Relaxed crystal structures

Sr2GeTcO6 (P21/c), relaxed in r2SCAN:
{"group": "P2_1/c", "cell": {"a": 7.813, "b": 5.481, "c": 5.477, "beta": 89.88}, "sites": [["Sr", "4e", 0.2603, 1.0008, 0.0011], ["Tc", "2c", 0, 0.5, 0], ["Ge", "2d", 0.5, 0.5, 0], ["O", "4e", 0.2615, 0.0111, 0.5002], ["O", "4e", 0.0045, 0.7102, 0.2899], ["O", "4e", 0.4947, 0.7574, 0.2426]]}

Sr2GeTcO6 (P2/c), relaxed in r2SCAN:
{"group": "P2/c", "cell": {"a": 15.6, "b": 5.481, "c": 5.479, "beta": 89.91}, "sites": [["Sr", "2e", 0, 0.7496, 0.25], ["Sr", "4g", 0.2602, 0.7506, 0.2514], ["Sr", "2f", 0.5, 0.7494, 0.25], ["Tc", "4g", 0.1288, 0.2501, 0.2504], ["Ge", "4g", 0.3796, 0.2499, 0.2505], ["O", "2e", 0, 0.2568, 0.25], ["O", "4g", 0.1307, 0.4576, 0.5428], ["O", "4g", 0.1276, 0.0423, 0.9581], ["O", "4g", 0.2602, 0.2419, 0.2505], ["O", "4g", 0.3775, 0.5047, 0.4957], ["O", "4g", 0.3816, 0.9952, 0.0051], ["O", "2f", 0.5, 0.259, 0.25]]}

Sr2GeTcO6 (P63/mmc), relaxed in r2SCAN:
{"group": "P6_3/mmc", "cell": {"a": 5.506, "c": 18.104}, "sites": [["Sr", "2a", 0, 0, 0], ["Sr", "2d", "1/3", "2/3", 0.75], ["Sr", "4f", "1/3", "2/3", 0.127], ["Ge", "4f", "1/3", "2/3", 0.5587], ["Tc", "4e", 0, 0, 0.1821], ["O", "6g", 0.5, 0, 0], ["O", "12k", 0.8269, 0.6538, 0.1199], ["O", "6h", 0.1657, 0.3314, 0.25]]}
